Relaxed structures from a DFT study of SiMe3(OMe) adsorbed on bare α-Al2O3(0001)

They can include metastable forms and reference structures, such as a clean host or a free molecule. Learned potentials proposed many of the starting structures, and made any amorphous part.

A slab (Al56C4H12O85Si), relaxed in r2SCAN+rVV10 with the first 35 atoms held:
158
Lattice="12.5758 0 0 -6.2879 10.891 0 0 0 28" pbc="T T F"
Al 0.001 0 5
Al 8.085 1.556 5
Al 3.594 3.112 5
Al -0.897 4.668 5
Al 7.187 6.224 5
Al 2.696 7.78 5
Al -1.796 9.335 5
O 11.002 0.59 5.137
O 1.299 1.069 5.137
O 3.871 1.453 5.137
O 6.511 2.146 5.137
O 9.383 2.625 5.137
O -0.621 3.009 5.137
O 2.019 3.702 5.137
O 4.892 4.181 5.137
O 7.464 4.565 5.137
O -2.472 5.258 5.137
O 0.401 5.737 5.137
O 2.972 6.121 5.137
O 5.612 6.814 5.137
O -4.091 7.293 5.137
O -1.519 7.677 5.137
O 1.121 8.369 5.137
O 3.994 8.848 5.137
O 6.565 9.233 5.137
O -3.37 9.925 5.137
O -0.498 10.404 5.137
O 2.074 10.789 5.137
Al 5.391 1.038 6.002
Al 0.899 2.594 6.002
Al 8.984 4.149 6.002
Al 4.492 5.705 6.002
Al 0.001 7.261 6.002
Al -4.49 8.817 6.002
Al 3.594 10.373 6.002
Al 2.695 0.521 6.284
Al 10.782 2.075 6.284
Al 6.288 3.631 6.283
Al 1.797 5.185 6.284
Al -2.694 6.742 6.284
Al 5.391 8.299 6.284
Al 0.899 9.854 6.284
O 4.277 0.06 7.283
O 6.792 0.561 7.283
O 9.593 0.933 7.283
O -0.217 1.618 7.278
O 2.302 2.116 7.278
O 5.102 2.491 7.282
O 7.868 3.173 7.284
O 10.379 3.674 7.276
O 0.611 4.049 7.278
O 3.383 4.735 7.276
O 5.895 5.229 7.282
O 8.694 5.603 7.283
O -1.112 6.285 7.283
O 1.403 6.786 7.284
O 4.205 7.159 7.283
O 6.972 7.839 7.283
O -3.086 8.338 7.285
O -0.287 8.714 7.285
O 2.48 9.396 7.284
O 4.997 9.895 7.284
O -4.777 10.262 7.277
Al 0.007 0.004 8.176
Al 8.086 1.556 8.179
Al 3.588 3.117 8.174
Al -0.9 4.66 8.173
Al 7.186 6.222 8.179
Al 2.698 7.779 8.18
Al -1.795 9.336 8.181
Al 5.387 1.041 8.576
Al 0.899 2.593 8.61
Al 8.984 4.148 8.581
Al 4.491 5.704 8.58
Al 0.002 7.257 8.574
Al -4.491 8.817 8.576
Al 3.598 10.375 8.582
O 1.113 0.953 9.45
O 8.377 0.104 9.481
O 11.175 0.476 9.48
O 3.884 1.659 9.477
O 6.678 2.03 9.483
O 9.198 2.535 9.485
O -0.624 3.228 9.455
O 2.208 3.602 9.452
O 4.708 4.095 9.483
O 7.477 4.771 9.482
O -2.304 5.144 9.48
O 0.218 5.649 9.485
O 2.987 6.327 9.485
O 5.782 6.697 9.482
O 8.3 7.204 9.485
O -1.498 7.88 9.487
O 1.287 8.251 9.489
O 3.808 8.758 9.482
O 6.586 9.432 9.49
O -3.203 9.808 9.488
O -0.687 10.319 9.485
Al 2.676 0.542 10.472
Al 10.807 2.079 10.484
Al 6.28 3.629 10.478
Al 1.79 5.161 10.479
Al -2.691 6.734 10.478
Al 5.392 8.304 10.48
Al 0.901 9.858 10.48
Al 0.008 0.029 10.761
Al 8.094 1.558 10.761
Al 3.565 3.107 10.755
Al -0.881 4.645 10.752
Al 7.186 6.22 10.762
Al 2.697 7.775 10.762
Al -1.802 9.345 10.765
O 6.969 0.451 11.622
O 9.613 1.144 11.627
O -0.372 1.552 11.605
O 2.431 2.013 11.584
O 5.097 2.701 11.622
O 7.679 3.078 11.625
O -2.016 3.559 11.627
O 0.626 4.226 11.62
O 3.189 4.633 11.63
O 6.069 5.112 11.626
O 8.707 5.808 11.625
O -1.293 6.177 11.621
O 1.576 6.663 11.627
O 4.216 7.366 11.627
O 6.782 7.742 11.624
O -2.912 8.223 11.622
O -0.278 8.928 11.622
O 2.298 9.303 11.623
O 5.178 9.792 11.623
O -4.767 10.48 11.636
O -2.208 10.869 11.63
Al 5.389 1.042 11.7
Al 8.981 4.147 11.718
Al 4.493 5.704 11.712
Al -0.002 7.265 11.669
Al -4.493 8.813 11.676
Al 3.599 10.374 11.733
Al 0.897 2.599 12.103
H 1.936 0.738 13.632
H -1.076 4.953 13.688
H 1.985 5.54 13.72
O 1.034 2.571 13.974
C 1.831 1.444 14.454
H -1.697 3.649 14.707
C -0.993 4.484 14.669
C 2.037 5.165 14.746
H 2.817 1.804 14.751
H 3.032 4.74 14.904
Si 0.721 3.9 15.037
H 1.315 0.987 15.295
H -1.294 5.216 15.425
H 1.921 6.006 15.435
C 0.808 3.21 16.766
H 0.084 2.409 16.928
H 1.799 2.84 17.034
H 0.562 4.015 17.464

A slab (Al56C4H12O85Si), relaxed in r2SCAN+rVV10 with the first 35 atoms held:
158
Lattice="12.5758 0 0 -6.2879 10.891 0 0 0 28" pbc="T T F"
Al 0.001 0 5
Al 8.085 1.556 5
Al 3.594 3.112 5
Al -0.897 4.668 5
Al 7.187 6.224 5
Al 2.696 7.78 5
Al -1.796 9.335 5
O 11.002 0.59 5.137
O 1.299 1.069 5.137
O 3.871 1.453 5.137
O 6.511 2.146 5.137
O 9.383 2.625 5.137
O -0.621 3.009 5.137
O 2.019 3.702 5.137
O 4.892 4.181 5.137
O 7.464 4.565 5.137
O -2.472 5.258 5.137
O 0.401 5.737 5.137
O 2.972 6.121 5.137
O 5.612 6.814 5.137
O -4.091 7.293 5.137
O -1.519 7.677 5.137
O 1.121 8.369 5.137
O 3.994 8.848 5.137
O 6.565 9.233 5.137
O -3.37 9.925 5.137
O -0.498 10.404 5.137
O 2.074 10.789 5.137
Al 5.391 1.038 6.002
Al 0.899 2.594 6.002
Al 8.984 4.149 6.002
Al 4.492 5.705 6.002
Al 0.001 7.261 6.002
Al -4.49 8.817 6.002
Al 3.594 10.373 6.002
Al 2.695 0.519 6.284
Al 10.779 2.073 6.284
Al 6.289 3.63 6.283
Al 1.798 5.187 6.284
Al -2.694 6.742 6.284
Al 5.39 8.3 6.284
Al 0.901 9.854 6.284
O 4.275 0.062 7.285
O 6.786 0.563 7.276
O 9.595 0.936 7.277
O -0.21 1.623 7.277
O 2.303 2.117 7.282
O 5.1 2.491 7.283
O 7.869 3.173 7.283
O 10.386 3.674 7.283
O 0.612 4.048 7.284
O 3.378 4.728 7.282
O 5.895 5.227 7.283
O 8.696 5.602 7.283
O -1.112 6.286 7.284
O 1.404 6.785 7.284
O 4.205 7.151 7.277
O 6.973 7.839 7.284
O -3.089 8.339 7.284
O -0.289 8.714 7.284
O 2.478 9.397 7.277
O 4.997 9.895 7.278
O -4.779 10.269 7.282
Al 12.572 0.005 8.175
Al 8.086 1.549 8.172
Al 3.592 3.113 8.179
Al -0.897 4.668 8.18
Al 7.188 6.222 8.179
Al 2.702 7.784 8.175
Al -1.797 9.336 8.18
Al 5.391 1.037 8.575
Al 0.897 2.593 8.581
Al 8.985 4.145 8.58
Al 4.491 5.707 8.575
Al 0.005 7.263 8.579
Al -4.494 8.819 8.578
Al 3.595 10.374 8.61
O 8.356 0.115 9.452
O 11.192 0.488 9.454
O 1.116 0.981 9.482
O 3.887 1.658 9.486
O 6.674 2.029 9.485
O 9.199 2.532 9.479
O -0.607 3.215 9.486
O 2.191 3.586 9.48
O 4.706 4.095 9.484
O 7.479 4.772 9.48
O -2.302 5.141 9.484
O 0.216 5.649 9.484
O 2.992 6.321 9.488
O 5.78 6.697 9.487
O 8.298 7.205 9.486
O -1.501 7.884 9.485
O 1.292 8.255 9.481
O 3.808 8.734 9.45
O 6.58 9.437 9.477
O -3.201 9.808 9.482
O -0.681 10.32 9.491
Al 2.685 0.517 10.479
Al 10.772 2.049 10.484
Al 6.293 3.627 10.475
Al 1.798 5.193 10.48
Al -2.693 6.742 10.48
Al 5.373 8.32 10.47
Al 0.93 9.86 10.48
Al 8.106 1.535 10.75
Al 3.59 3.112 10.763
Al -0.9 4.66 10.762
Al 7.184 6.23 10.763
Al 2.704 7.81 10.76
Al -1.789 9.336 10.763
Al 6.262 10.887 10.757
O 6.971 0.451 11.636
O 9.61 1.108 11.609
O -0.404 1.52 11.634
O 2.473 2.002 11.625
O 5.114 2.702 11.622
O 7.69 3.069 11.613
O -2.018 3.551 11.629
O 0.622 4.255 11.626
O 3.188 4.633 11.625
O 6.072 5.112 11.623
O 8.705 5.81 11.625
O -1.297 6.189 11.623
O 1.586 6.683 11.624
O 4.217 7.368 11.63
O 6.778 7.754 11.631
O -2.912 8.227 11.623
O -0.266 8.926 11.63
O 2.325 9.335 11.602
O 5.134 9.789 11.592
O -4.782 10.478 11.62
O -2.202 10.857 11.624
Al 5.387 1.039 11.671
Al 0.896 2.592 11.725
Al 8.983 4.148 11.726
Al 4.491 5.702 11.669
Al 0.004 7.261 11.714
Al -4.491 8.819 11.708
Al 3.602 10.379 12.102
H 4.868 8.631 13.609
H 8.06 2.036 13.698
H 0.656 9.996 13.809
O 3.651 10.262 13.979
H 9.692 2.276 14.329
C 4.258 9.008 14.426
C 8.699 1.887 14.569
H 3.471 8.289 14.659
C 0.927 10.064 14.867
Si 8.802 0.108 15.057
H 0.999 9.049 15.267
H 4.868 9.215 15.302
H 8.289 2.465 15.403
H 0.115 10.568 15.4
H 10.524 0.369 16.826
C 3.236 10.826 16.764
H 3.285 9.792 17.11
H 8.889 0.482 17.466

A slab (Al56C4H12O85Si), relaxed in r2SCAN+rVV10 with the first 35 atoms held:
158
Lattice="12.5758 0 0 -6.2879 10.891 0 0 0 28" pbc="T T F"
Al 0.001 0 5
Al 8.085 1.556 5
Al 3.594 3.112 5
Al -0.897 4.668 5
Al 7.187 6.224 5
Al 2.696 7.78 5
Al -1.796 9.335 5
O 11.002 0.59 5.137
O 1.299 1.069 5.137
O 3.871 1.453 5.137
O 6.511 2.146 5.137
O 9.383 2.625 5.137
O -0.621 3.009 5.137
O 2.019 3.702 5.137
O 4.892 4.181 5.137
O 7.464 4.565 5.137
O -2.472 5.258 5.137
O 0.401 5.737 5.137
O 2.972 6.121 5.137
O 5.612 6.814 5.137
O -4.091 7.293 5.137
O -1.519 7.677 5.137
O 1.121 8.369 5.137
O 3.994 8.848 5.137
O 6.565 9.233 5.137
O -3.37 9.925 5.137
O -0.498 10.404 5.137
O 2.074 10.789 5.137
Al 5.391 1.038 6.002
Al 0.899 2.594 6.002
Al 8.984 4.149 6.002
Al 4.492 5.705 6.002
Al 0.001 7.261 6.002
Al -4.49 8.817 6.002
Al 3.594 10.373 6.002
Al 2.694 0.521 6.284
Al 10.782 2.075 6.284
Al 6.288 3.631 6.283
Al 1.796 5.185 6.284
Al -2.694 6.742 6.284
Al 5.391 8.299 6.284
Al 0.899 9.854 6.284
O 4.277 0.06 7.283
O 6.792 0.561 7.283
O 9.593 0.933 7.282
O -0.217 1.618 7.278
O 2.302 2.116 7.278
O 5.102 2.491 7.282
O 7.867 3.173 7.284
O 10.379 3.674 7.276
O 0.611 4.049 7.278
O 3.383 4.735 7.276
O 5.895 5.229 7.282
O 8.694 5.603 7.282
O -1.112 6.285 7.283
O 1.403 6.786 7.284
O 4.205 7.159 7.283
O 6.972 7.839 7.283
O -3.086 8.338 7.285
O -0.287 8.714 7.285
O 2.479 9.396 7.284
O 4.997 9.895 7.284
O -4.777 10.262 7.277
Al 0.007 0.004 8.176
Al 8.086 1.556 8.179
Al 3.588 3.117 8.174
Al -0.9 4.66 8.173
Al 7.186 6.223 8.179
Al 2.698 7.779 8.18
Al -1.795 9.336 8.181
Al 5.387 1.041 8.576
Al 0.899 2.593 8.61
Al 8.984 4.148 8.581
Al 4.491 5.705 8.58
Al 0.002 7.257 8.574
Al -4.492 8.817 8.576
Al 3.598 10.375 8.582
O 1.113 0.953 9.45
O 8.376 0.104 9.481
O 11.174 0.476 9.48
O 3.885 1.659 9.477
O 6.678 2.03 9.484
O 9.198 2.534 9.484
O -0.624 3.228 9.454
O 2.207 3.602 9.452
O 4.708 4.095 9.483
O 7.477 4.771 9.483
O -2.305 5.144 9.479
O 0.217 5.649 9.485
O 2.987 6.326 9.485
O 5.782 6.697 9.482
O 8.3 7.204 9.485
O -1.499 7.88 9.487
O 1.287 8.251 9.489
O 3.808 8.758 9.482
O 6.586 9.432 9.49
O -3.203 9.808 9.488
O -0.687 10.319 9.485
Al 2.676 0.542 10.472
Al 10.806 2.079 10.483
Al 6.279 3.629 10.478
Al 1.789 5.161 10.479
Al -2.691 6.734 10.478
Al 5.392 8.305 10.48
Al 0.901 9.858 10.48
Al 0.008 0.03 10.761
Al 8.094 1.558 10.761
Al 3.565 3.108 10.755
Al -0.882 4.644 10.752
Al 7.185 6.221 10.762
Al 2.696 7.775 10.762
Al -1.803 9.345 10.765
O 6.969 0.451 11.622
O 9.613 1.144 11.627
O -0.373 1.552 11.604
O 2.431 2.013 11.583
O 5.096 2.701 11.622
O 7.678 3.078 11.625
O -2.017 3.559 11.624
O 0.625 4.226 11.62
O 3.188 4.633 11.632
O 6.069 5.112 11.626
O 8.707 5.809 11.625
O -1.294 6.177 11.621
O 1.575 6.663 11.627
O 4.215 7.366 11.627
O 6.782 7.743 11.625
O -2.913 8.223 11.623
O -0.279 8.928 11.622
O 2.298 9.303 11.623
O 5.178 9.792 11.623
O -4.767 10.481 11.637
O -2.208 10.869 11.63
Al 5.389 1.042 11.699
Al 8.98 4.147 11.718
Al 4.492 5.703 11.712
Al -0.003 7.264 11.667
Al -4.493 8.814 11.68
Al 3.599 10.374 11.733
Al 0.897 2.598 12.103
H 2 0.769 13.638
H -1.121 4.946 13.691
H 1.937 5.54 13.728
O 1.041 2.573 13.973
C 1.875 1.474 14.456
H -1.719 3.567 14.621
C -1.047 4.429 14.649
H 2.849 1.867 14.75
C 1.962 5.192 14.764
Si 0.678 3.89 15.036
H 2.964 4.809 14.973
H 1.376 1.005 15.301
H -1.396 5.106 15.434
H 1.788 6.046 15.425
C 0.759 3.196 16.763
H 0.053 2.376 16.912
H 1.754 2.849 17.045
H 0.483 3.991 17.461

A slab (Al56C4H12O85Si), relaxed in r2SCAN+rVV10 with the first 35 atoms held:
158
Lattice="12.5758 0 0 -6.2879 10.891 0 0 0 28" pbc="T T F"
Al 0.001 0 5
Al 8.085 1.556 5
Al 3.594 3.112 5
Al -0.897 4.668 5
Al 7.187 6.224 5
Al 2.696 7.78 5
Al -1.796 9.335 5
O 11.002 0.59 5.137
O 1.299 1.069 5.137
O 3.871 1.453 5.137
O 6.511 2.146 5.137
O 9.383 2.625 5.137
O -0.621 3.009 5.137
O 2.019 3.702 5.137
O 4.892 4.181 5.137
O 7.464 4.565 5.137
O -2.472 5.258 5.137
O 0.401 5.737 5.137
O 2.972 6.121 5.137
O 5.612 6.814 5.137
O -4.091 7.293 5.137
O -1.519 7.677 5.137
O 1.121 8.369 5.137
O 3.994 8.848 5.137
O 6.565 9.233 5.137
O -3.37 9.925 5.137
O -0.498 10.404 5.137
O 2.074 10.789 5.137
Al 5.391 1.038 6.002
Al 0.899 2.594 6.002
Al 8.984 4.149 6.002
Al 4.492 5.705 6.002
Al 0.001 7.261 6.002
Al -4.49 8.817 6.002
Al 3.594 10.373 6.002
Al 2.694 0.52 6.284
Al 10.783 2.074 6.284
Al 6.288 3.631 6.283
Al 1.796 5.185 6.284
Al -2.694 6.742 6.284
Al 5.391 8.299 6.284
Al 0.899 9.854 6.283
O 4.277 0.061 7.283
O 6.791 0.561 7.282
O 9.592 0.935 7.283
O -0.216 1.617 7.278
O 2.303 2.115 7.277
O 5.102 2.492 7.282
O 7.868 3.173 7.283
O 10.379 3.675 7.277
O 0.612 4.048 7.278
O 3.384 4.734 7.276
O 5.897 5.23 7.283
O 8.695 5.602 7.282
O -1.114 6.283 7.284
O 1.404 6.785 7.284
O 4.205 7.159 7.284
O 6.971 7.839 7.283
O -3.087 8.338 7.284
O -0.287 8.712 7.284
O 2.48 9.397 7.283
O 4.996 9.896 7.282
O -4.777 10.263 7.277
Al 0.008 0.003 8.176
Al 8.083 1.556 8.177
Al 3.588 3.116 8.173
Al -0.897 4.66 8.175
Al 7.189 6.225 8.18
Al 2.697 7.781 8.18
Al -1.797 9.335 8.179
Al 5.385 1.039 8.578
Al 0.9 2.592 8.611
Al 8.985 4.149 8.575
Al 4.492 5.705 8.575
Al 0.001 7.256 8.579
Al -4.491 8.819 8.582
Al 3.597 10.376 8.579
O 2.211 3.599 9.45
O 8.375 0.104 9.479
O 11.174 0.477 9.479
O 1.114 0.956 9.455
O 3.885 1.659 9.48
O 6.678 2.03 9.482
O 9.198 2.54 9.486
O -0.627 3.226 9.452
O 4.711 4.097 9.485
O 7.482 4.768 9.486
O -2.309 5.138 9.49
O 0.216 5.645 9.481
O 2.991 6.324 9.489
O 5.78 6.697 9.487
O 8.3 7.201 9.481
O -1.503 7.879 9.484
O 1.291 8.251 9.485
O 3.808 8.762 9.482
O 6.58 9.436 9.483
O -3.2 9.809 9.485
O -0.684 10.315 9.482
Al 2.677 0.538 10.484
Al 10.808 2.078 10.471
Al 6.281 3.629 10.481
Al 1.788 5.159 10.481
Al -2.689 6.737 10.48
Al 5.394 8.31 10.479
Al 0.898 9.854 10.478
Al 0.011 0.027 10.76
Al 8.088 1.555 10.756
Al 3.566 3.106 10.751
Al -0.875 4.643 10.758
Al 7.19 6.228 10.763
Al 2.693 7.774 10.763
Al -1.802 9.341 10.761
O 6.967 0.448 11.621
O 9.611 1.141 11.614
O -0.378 1.55 11.606
O 2.441 2.015 11.602
O 5.096 2.7 11.626
O 7.68 3.075 11.623
O -2.012 3.554 11.638
O 0.635 4.212 11.601
O 3.195 4.635 11.626
O 6.074 5.114 11.623
O 8.709 5.812 11.626
O -1.292 6.174 11.626
O 1.576 6.661 11.63
O 4.217 7.374 11.623
O 6.787 7.75 11.625
O -2.913 8.224 11.626
O -0.279 8.92 11.621
O 2.293 9.302 11.624
O 5.179 9.795 11.625
O -4.769 10.482 11.635
O -2.203 10.864 11.626
Al 5.388 1.04 11.712
Al 8.982 4.149 11.668
Al 4.496 5.709 11.666
Al -0.001 7.258 11.711
Al -4.489 8.821 11.728
Al 3.597 10.369 11.723
Al 0.898 2.584 12.105
H 10.557 1.692 13.597
H 3.002 3.05 13.793
H -1.277 4.732 13.912
O 0.978 2.688 13.986
H 2.022 4.495 14.119
H 11.564 0.488 14.413
C 2.171 3.445 14.37
C 11.04 1.44 14.542
C -1.053 4.479 14.951
Si -0.366 2.762 15.072
H 10.272 1.311 15.311
H -0.352 5.224 15.338
H 2.345 3.306 15.434
H -1.976 4.568 15.531
H 0.927 1.499 16.772
C 0.309 2.4 16.771
H 0.888 3.217 17.201
H -0.534 2.214 17.442

A slab (Al56C4H12O85Si), relaxed in r2SCAN+rVV10 with the first 35 atoms held:
158
Lattice="12.5758 0 0 -6.2879 10.891 0 0 0 28" pbc="T T F"
Al 0.001 0 5
Al 8.085 1.556 5
Al 3.594 3.112 5
Al -0.897 4.668 5
Al 7.187 6.224 5
Al 2.696 7.78 5
Al -1.796 9.335 5
O 11.002 0.59 5.137
O 1.299 1.069 5.137
O 3.871 1.453 5.137
O 6.511 2.146 5.137
O 9.383 2.625 5.137
O -0.621 3.009 5.137
O 2.019 3.702 5.137
O 4.892 4.181 5.137
O 7.464 4.565 5.137
O -2.472 5.258 5.137
O 0.401 5.737 5.137
O 2.972 6.121 5.137
O 5.612 6.814 5.137
O -4.091 7.293 5.137
O -1.519 7.677 5.137
O 1.121 8.369 5.137
O 3.994 8.848 5.137
O 6.565 9.233 5.137
O -3.37 9.925 5.137
O -0.498 10.404 5.137
O 2.074 10.789 5.137
Al 5.391 1.038 6.002
Al 0.899 2.594 6.002
Al 8.984 4.149 6.002
Al 4.492 5.705 6.002
Al 0.001 7.261 6.002
Al -4.49 8.817 6.002
Al 3.594 10.373 6.002
Al 2.696 0.522 6.282
Al 10.782 2.076 6.286
Al 6.289 3.629 6.286
Al 1.796 5.187 6.286
Al -2.693 6.739 6.279
Al 5.389 8.299 6.281
Al 0.901 9.857 6.283
O 4.274 0.065 7.288
O 6.793 0.562 7.279
O 9.594 0.938 7.285
O -0.212 1.618 7.281
O 2.301 2.123 7.282
O 5.095 2.487 7.295
O 7.87 3.177 7.279
O 10.381 3.678 7.272
O 0.621 4.05 7.287
O 3.371 4.734 7.287
O 5.89 5.228 7.282
O 8.693 5.602 7.28
O -1.11 6.285 7.28
O 1.409 6.789 7.285
O 4.204 7.16 7.285
O 6.969 7.833 7.282
O -3.087 8.329 7.269
O -0.28 8.709 7.274
O 2.482 9.402 7.284
O 4.998 9.896 7.279
O -4.778 10.261 7.273
Al 0.004 -0.001 8.167
Al 8.082 1.564 8.18
Al 3.583 3.12 8.181
Al -0.897 4.666 8.173
Al 7.185 6.21 8.18
Al 2.698 7.789 8.183
Al -1.783 9.322 8.156
Al 5.393 1.04 8.605
Al 0.892 2.605 8.623
Al 8.989 4.152 8.58
Al 4.485 5.711 8.58
Al 0.013 7.257 8.585
Al -4.502 8.787 8.557
Al 3.598 10.388 8.582
O -0.633 3.24 9.439
O -3.189 9.765 9.42
O 8.378 0.115 9.484
O 11.192 0.487 9.47
O 1.152 0.969 9.453
O 3.821 1.67 9.498
O 6.695 2.042 9.459
O 9.202 2.547 9.489
O 2.202 3.557 9.536
O 4.697 4.097 9.472
O 7.475 4.772 9.479
O -2.304 5.152 9.481
O 0.227 5.651 9.477
O 2.99 6.333 9.496
O 5.778 6.702 9.492
O 8.299 7.196 9.477
O -1.494 7.88 9.478
O 1.297 8.266 9.487
O 3.816 8.775 9.482
O 6.596 9.444 9.475
O -0.681 10.297 9.456
Al 2.715 0.414 10.299
Al 10.817 2.096 10.475
Al 6.278 3.621 10.462
Al 1.784 5.173 10.511
Al -2.685 6.744 10.475
Al 5.402 8.33 10.475
Al 0.897 9.88 10.484
Al -0.87 4.664 10.75
Al -1.772 9.345 10.741
Al 0.03 0.069 10.755
Al 8.08 1.564 10.766
Al 3.57 3.13 10.783
Al 7.193 6.229 10.764
Al 2.693 7.798 10.765
O 4.067 0.02 11.512
O 5.105 2.68 11.55
O 6.94 0.469 11.621
O 9.619 1.158 11.621
O -0.329 1.591 11.558
O 7.681 3.089 11.633
O -1.997 3.571 11.632
O 0.636 4.238 11.593
O 3.211 4.664 11.632
O 6.07 5.117 11.625
O 8.713 5.816 11.623
O -1.292 6.198 11.616
O 1.58 6.688 11.638
O 4.224 7.407 11.626
O 6.797 7.766 11.621
O -2.912 8.253 11.607
O -0.276 8.938 11.638
O 2.304 9.33 11.624
O 5.207 9.825 11.621
O -4.715 10.523 11.571
Al 8.995 4.153 11.71
Al 4.505 5.745 11.676
Al 0.002 7.272 11.75
Al -4.488 8.846 11.717
Al 3.618 10.39 11.733
Al 5.372 1.034 11.987
O 2.501 2.176 12.207
Al 0.655 2.724 12.431
O 4.803 1.294 13.733
Si 3.134 1.864 13.726
H 6.142 2.868 14.055
H -3.437 10.397 14.167
H 1.27 0.307 14.278
C 0.115 2.859 14.323
H -0.857 2.355 14.377
H 4.167 3.996 14.379
H 2.413 4.101 14.446
C 2.327 0.398 14.519
C 5.834 1.937 14.532
H -0.07 3.917 14.54
H 6.674 1.246 14.569
C 3.262 3.459 14.671
H 0.713 2.471 15.147
H 5.457 2.117 15.536
H 2.435 0.444 15.606
H 3.292 3.299 15.752
